Relaxed surfaces of LiMnO2 (Pmmn)

Miller indices refer to the conventional cell with roughly a = 2.8 Å, b = 4.6 Å, c = 5.7 Å. A slab's termination, or an adsorbate's site, needn't be the most stable one. Unless it was free, the lattice is the bulk crystal's, which may come from another functional.

A (010) slab (12 Li, 12 Mn and 24 O atoms), relaxed in r2SCAN:
48
Lattice="5.5872 0 0 -2.7936 5.7073 0 0 0 25.7283" pbc="T T F"
O 0.7 3.426 7.149
O 3.494 3.426 7.149
O 0.705 0.834 7.191
O 3.499 0.834 7.191
Mn -0.692 2.115 7.172
Mn 2.102 2.115 7.172
Li -0.694 5.025 7.24
Li 2.099 5.025 7.24
Li 0.697 0.68 9.405
Li 3.491 0.68 9.405
O -0.7 2.276 9.435
O 2.094 2.276 9.435
Mn 0.695 3.621 9.427
Mn 3.489 3.621 9.427
O -0.701 4.901 9.424
O 2.093 4.901 9.424
O 0.699 0.806 11.725
O 3.493 0.806 11.725
Mn -0.698 2.084 11.721
Mn 2.096 2.084 11.721
O 0.699 3.428 11.719
O 3.493 3.428 11.719
Li -0.698 5.036 11.721
Li 2.096 5.036 11.721
Li 0.7 0.671 14.008
Li 3.493 0.671 14.008
O -0.698 2.279 14.009
O 2.096 2.279 14.009
Mn 0.7 3.623 14.007
Mn 3.493 3.623 14.007
O -0.697 4.901 14.003
O 2.096 4.901 14.003
O 0.703 0.806 16.304
O 3.496 0.806 16.304
Mn -0.693 2.086 16.301
Mn 2.1 2.086 16.301
O 0.702 3.431 16.293
O 3.495 3.431 16.293
Li -0.696 5.027 16.324
Li 2.098 5.027 16.324
Li 0.696 0.682 18.489
Li 3.49 0.682 18.489
O -0.703 4.874 18.537
O 2.09 4.874 18.537
O -0.698 2.281 18.579
O 2.095 2.281 18.579
Mn 0.694 3.592 18.556
Mn 3.487 3.592 18.556
